Relaxed structures from a DFT study of AlHI2 adsorbed on Al/Co-terminated CoAl(110)

They can include metastable forms and reference structures, such as a clean host or a free molecule. Learned potentials proposed many of the starting structures, and made any amorphous part.

A slab (Al33Co32HI2), relaxed in rev-vdW-DF2 with the first 32 atoms held:
68
Lattice="9.8332 0 0 -3.2777 9.2708 0 0 0 22.5" pbc="T T F"
Al 0 0 6
Co 2.458 0 6
Al 4.917 0 6
Co 7.375 0 6
Co -0.819 2.318 6
Al 1.639 2.318 6
Co 4.097 2.318 6
Al 6.555 2.318 6
Al -1.639 4.635 6
Co 0.819 4.635 6
Al 3.278 4.635 6
Co 5.736 4.635 6
Co -2.458 6.953 6
Al 0 6.953 6
Co 2.458 6.953 6
Al 4.917 6.953 6
Co 0.819 1.159 8.007
Al 3.278 1.159 8.007
Co 5.736 1.159 8.007
Al 8.194 1.159 8.007
Al 0 3.477 8.007
Co 2.458 3.477 8.007
Al 4.917 3.477 8.007
Co 7.375 3.477 8.007
Co -0.819 5.794 8.007
Al 1.639 5.794 8.007
Co 4.097 5.794 8.007
Al 6.555 5.794 8.007
Al -1.639 8.112 8.007
Co 0.819 8.112 8.007
Al 3.278 8.112 8.007
Co 5.736 8.112 8.007
Co 7.359 0.008 9.995
Al 9.828 0.004 9.991
Al 1.639 2.318 9.998
Co 4.11 2.306 9.995
Al 6.555 2.318 10.043
Co 9.001 2.33 9.995
Al -1.633 4.644 10.026
Al 3.283 4.632 9.991
Co 5.751 4.628 9.995
Co 0.804 4.651 10.012
Co -2.439 6.944 10.011
Co 2.439 6.962 10.012
Al 4.916 6.953 9.998
Co -0.805 9.256 10.011
Al 1.633 9.263 10.026
Al 0 6.953 10.077
Co 0.793 1.148 11.913
Co 2.484 3.488 11.913
Co 4.095 5.766 11.913
Co 5.738 8.14 11.913
Co 5.7 1.108 11.987
Co 7.41 3.527 11.987
Al 3.197 1.214 12.069
Al 8.194 1.159 12.097
Al 0.08 3.421 12.07
Al 4.917 3.476 12.097
Co -0.83 5.78 12.13
Al 1.688 5.759 12.085
Al 6.476 5.851 12.069
Al -1.689 8.147 12.086
Co 0.829 8.126 12.13
Al 3.357 8.055 12.07
Al 0.001 6.952 14.011
I 5.058 0.205 14.302
I 8.048 4.433 14.302
H 0.001 6.953 15.596

A slab (Al33Co32HI2), relaxed in rev-vdW-DF2 with the first 32 atoms held:
68
Lattice="9.8332 0 0 -3.2777 9.2708 0 0 0 22.5" pbc="T T F"
Al 0 0 6
Co 2.458 0 6
Al 4.917 0 6
Co 7.375 0 6
Co -0.819 2.318 6
Al 1.639 2.318 6
Co 4.097 2.318 6
Al 6.555 2.318 6
Al -1.639 4.635 6
Co 0.819 4.635 6
Al 3.278 4.635 6
Co 5.736 4.635 6
Co -2.458 6.953 6
Al 0 6.953 6
Co 2.458 6.953 6
Al 4.917 6.953 6
Co 0.819 1.159 8.007
Al 3.278 1.159 8.007
Co 5.736 1.159 8.007
Al 8.194 1.159 8.007
Al 0 3.477 8.007
Co 2.458 3.477 8.007
Al 4.917 3.477 8.007
Co 7.375 3.477 8.007
Co -0.819 5.794 8.007
Al 1.639 5.794 8.007
Co 4.097 5.794 8.007
Al 6.555 5.794 8.007
Al -1.639 8.112 8.007
Co 0.819 8.112 8.007
Al 3.278 8.112 8.007
Co 5.736 8.112 8.007
Al 4.907 0.01 10.014
Co 7.379 0.006 9.991
Al 1.631 2.322 10.008
Co 4.103 2.321 9.997
Al 6.557 2.322 10.014
Co 9.011 2.313 9.996
Al -1.632 4.626 10.019
Co 0.82 4.64 9.992
Al 3.282 4.636 10.033
Co 5.728 4.633 10.005
Al -0.004 6.948 10.019
Al 4.926 6.947 10.019
Co -2.456 6.959 10.003
Co 2.445 6.956 10.005
Co -0.808 9.255 10.012
Al 6.553 9.267 10.034
Co 0.806 1.178 11.94
Co 7.372 3.447 11.949
Co 2.432 3.482 11.941
Co -0.801 5.793 11.942
Co 5.722 1.149 11.98
Co 4.146 5.803 12.003
Al 3.275 8.135 11.964
Co 5.747 8.054 12.006
Al 8.182 1.139 12.139
Al 3.231 1.205 12.053
Al -0.013 3.478 12.143
Al 6.624 5.736 12.075
Al 1.664 5.785 12.093
Al -1.649 8.131 12.123
Co 0.808 8.094 12.069
Al 4.908 3.456 12.157
H 0.666 7.67 13.536
Al 4.976 0.077 13.886
I 4.712 7.086 14.209
I 4.755 0.186 16.364
